Relaxed point defects in Ti3SiN (Cmcm)

Each is one defect in a periodic cell, named by the atoms that it adds and removes. Nearby atoms may have rearranged, and its site needn't be the most stable one. Unless it was free, the lattice is the bulk crystal's, which may come from another functional.

Ca in place of one Ti atom (CaN16Si16Ti47), relaxed in LDA:
80
Lattice="6.1568 0 -7.948 -6.1568 0 -7.948 0 10.1823 0" pbc="T T T"
Ti 0.003 3.783 -15.54
Ca 0.003 0.478 -13.908
Ti -1.536 5.576 -13.908
Si 0.003 7.603 -13.908
Ti 0.003 3.783 -12.276
Ti -1.531 8.844 -12.222
Ti 1.537 8.844 -12.222
N -3.069 0.002 -11.92
N 3.076 0.002 -11.921
N -1.538 5.093 -11.915
N 1.544 5.093 -11.915
N 0.003 10.149 -11.766
Ti -3.066 6.416 -11.565
Ti 3.072 6.416 -11.565
Ti -1.532 1.307 -11.503
Ti 1.538 1.306 -11.503
Ti 0.003 6.404 -11.541
Si -3.075 2.589 -9.934
Si 0.003 2.597 -9.915
Si 3.082 2.589 -9.934
Ti -1.535 4.601 -9.928
Ti 1.541 4.601 -9.928
Si -1.546 7.639 -9.916
Si 1.552 7.639 -9.917
Ti 0.003 9.622 -9.856
Ti -3.075 9.666 -9.934
Ti 3.081 9.666 -9.934
Ti -4.619 1.306 -8.365
Ti 4.625 1.307 -8.365
Ti -1.539 1.318 -8.315
Ti 1.545 1.319 -8.315
Ti -3.084 6.416 -8.303
Ti 0.003 6.415 -8.304
Ti 3.091 6.416 -8.303
N -4.613 5.094 -7.953
N 4.619 5.093 -7.953
N -3.081 0.002 -7.947
N 0.003 0.005 -7.917
N 3.088 0.002 -7.947
N -1.534 5.104 -7.942
N 1.54 5.104 -7.942
Ti -3.059 3.789 -7.592
Ti 0.003 3.784 -7.563
Ti 3.065 3.788 -7.592
Ti -4.62 8.844 -7.646
Ti 4.626 8.845 -7.645
Ti -1.546 8.864 -7.566
Ti 1.552 8.864 -7.566
Ti -3.064 0.506 -5.96
Ti 0.003 0.524 -5.96
Ti 3.07 0.506 -5.96
Si -1.547 2.525 -5.96
Si 1.553 2.525 -5.96
Si -4.562 2.594 -5.96
Si 4.569 2.593 -5.96
Ti -4.615 5.576 -5.96
Ti -1.542 5.622 -5.96
Ti 1.548 5.622 -5.96
Si -3.11 7.634 -5.96
Si 0.003 7.615 -5.96
Si 3.117 7.634 -5.96
Ti 0.003 3.784 -4.356
Ti -1.546 8.863 -4.354
Ti 1.552 8.864 -4.354
Ti -3.059 3.789 -4.328
Ti 3.065 3.788 -4.328
N 0.003 0.005 -4.003
N -1.534 5.104 -3.978
N 1.54 5.104 -3.978
Ti -1.539 1.318 -3.605
Ti 1.545 1.319 -3.605
Ti 0.003 6.415 -3.616
Ti 0.003 9.622 -2.064
Si 0.003 2.597 -2.005
Ti -1.535 4.601 -1.992
Ti 1.541 4.601 -1.992
Si -1.546 7.639 -2.003
Si 1.552 7.639 -2.003
Ti 0.003 6.404 -0.379
N 0.003 10.149 -0.154
